Relaxed surfaces of FeSi2 (Fm-3m)

Miller indices refer to the conventional cell with roughly a = 5.3 Å. A slab's termination, or an adsorbate's site, needn't be the most stable one. Unless it was free, the lattice is the bulk crystal's, which may come from another functional.

A (111) slab (4 Fe and 8 Si atoms), relaxed in RPBE:
12
Lattice="3.831 0 0 -1.9155 3.3178 0 0 0 25.0853" pbc="T T F"
Si 0 0 7.274
Fe 1.916 1.106 7.88
Si 0 2.212 8.689
Si 1.916 1.106 10.196
Fe 0 2.212 11.03
Si 0 0 11.689
Si 0 2.212 13.396
Fe 0 0 14.055
Si 1.916 1.106 14.889
Si 0 0 16.396
Fe 1.916 1.106 17.205
Si 0 2.212 17.812

A (111) slab with CH3 added as an adsorbate (1 C, 12 Fe, 3 H and 24 Si atoms), relaxed in RPBE with the first 18 atoms held:
40
Lattice="0 6.6355 0 -5.7465 3.3178 0 0 0 25.0853" pbc="T T F"
Si 0 0 6.024
Si -1.916 3.318 6.024
Si -3.831 6.636 6.024
Fe -1.916 1.106 6.63
Fe -3.831 4.424 6.63
Fe 0 4.424 6.63
Si -3.831 2.212 7.439
Si 0 2.212 7.439
Si -1.916 5.53 7.439
Si -1.916 1.106 8.946
Si -3.831 4.424 8.946
Si 0 4.424 8.946
Fe -3.831 2.212 9.78
Fe 0 2.212 9.78
Fe -1.916 5.53 9.78
Si 0 0 10.439
Si -1.916 3.318 10.439
Si -3.831 6.636 10.439
Si -4.111 2.388 12.145
Si -0.273 2.37 12.125
Si -2.208 5.684 12.145
Fe -2.198 3.481 12.77
Fe -4.128 6.816 12.757
Fe -0.305 6.802 12.757
Si -2.193 1.269 13.604
Si -4.118 4.589 13.583
Si -0.28 4.582 13.604
Si -2.144 3.45 15.146
Si -4.06 6.769 15.132
Si -0.23 6.767 15.132
Fe -2.119 1.247 15.888
Fe -0.224 4.53 15.888
Fe -4.085 4.571 15.865
Si -4.059 2.347 16.431
Si -2.146 5.66 16.431
Si -0.226 2.342 16.745
C -0.225 2.342 18.675
H -0.223 1.306 19.042
H -5.074 6.175 19.042
H -1.119 2.858 19.052
